Relaxed surfaces of Ta4C3 (R-3m)

Miller indices refer to the conventional cell with roughly a = 3.1 Å, c = 30.1 Å. A slab's termination, or an adsorbate's site, needn't be the most stable one. Unless it was free, the lattice is the bulk crystal's, which may come from another functional.

A (0001) slab (3 C and 4 Ta atoms), relaxed in RPBE:
7
Lattice="3.1589 0 0 -1.5795 2.7357 0 0 0 22.5839" pbc="T T F"
Ta 0 0 7.477
C 0 1.824 8.648
Ta 1.579 0.912 9.954
C 0 0 11.292
Ta 0 1.824 12.63
C 1.579 0.912 13.936
Ta 0 0 15.107

A (0001) slab with CO added as an adsorbate (10 C, 1 O and 12 Ta atoms), relaxed in RPBE with the first 12 atoms held:
23
Lattice="0 5.4714 0 -4.7384 2.7357 0 0 0 22.5839" pbc="T T F"
Ta 0 0 6.227
Ta -1.579 2.736 6.227
Ta -3.159 5.471 6.227
C -3.159 1.824 7.398
C 0 1.824 7.398
C -1.579 4.559 7.398
Ta -1.579 0.912 8.704
Ta -3.159 3.648 8.704
Ta 0 3.648 8.704
C 0 0 10.042
C -1.579 2.736 10.042
C -3.159 5.471 10.042
Ta -3.161 1.825 11.386
Ta 0 1.822 11.386
Ta -1.578 4.56 11.386
C -1.589 0.917 12.685
C 0 3.637 12.685
C -3.15 3.653 12.685
Ta 0 0 13.891
Ta -1.579 2.736 13.855
Ta -3.159 5.471 13.855
C 0 0 16.005
O 0 0 17.17

A (0001) slab with CO added as an adsorbate (10 C, 1 O and 12 Ta atoms), relaxed in RPBE with the first 12 atoms held:
23
Lattice="0 5.4714 0 -4.7384 2.7357 0 0 0 22.5839" pbc="T T F"
Ta 0 0 6.227
Ta -1.579 2.736 6.227
Ta -3.159 5.471 6.227
C -3.159 1.824 7.398
C 0 1.824 7.398
C -1.579 4.559 7.398
Ta -1.579 0.912 8.704
Ta -3.159 3.648 8.704
Ta 0 3.648 8.704
C 0 0 10.042
C -1.579 2.736 10.042
C -3.159 5.471 10.042
Ta -1.58 4.552 11.34
Ta -0.016 1.804 11.394
Ta -3.143 7.275 11.394
C -3.151 3.66 12.667
C -0.008 3.66 12.667
C -1.58 6.362 12.709
Ta -1.579 2.84 13.906
Ta -3.117 5.474 13.879
Ta -0.042 5.474 13.878
C -1.58 4.295 15.321
O -1.582 5.442 15.871
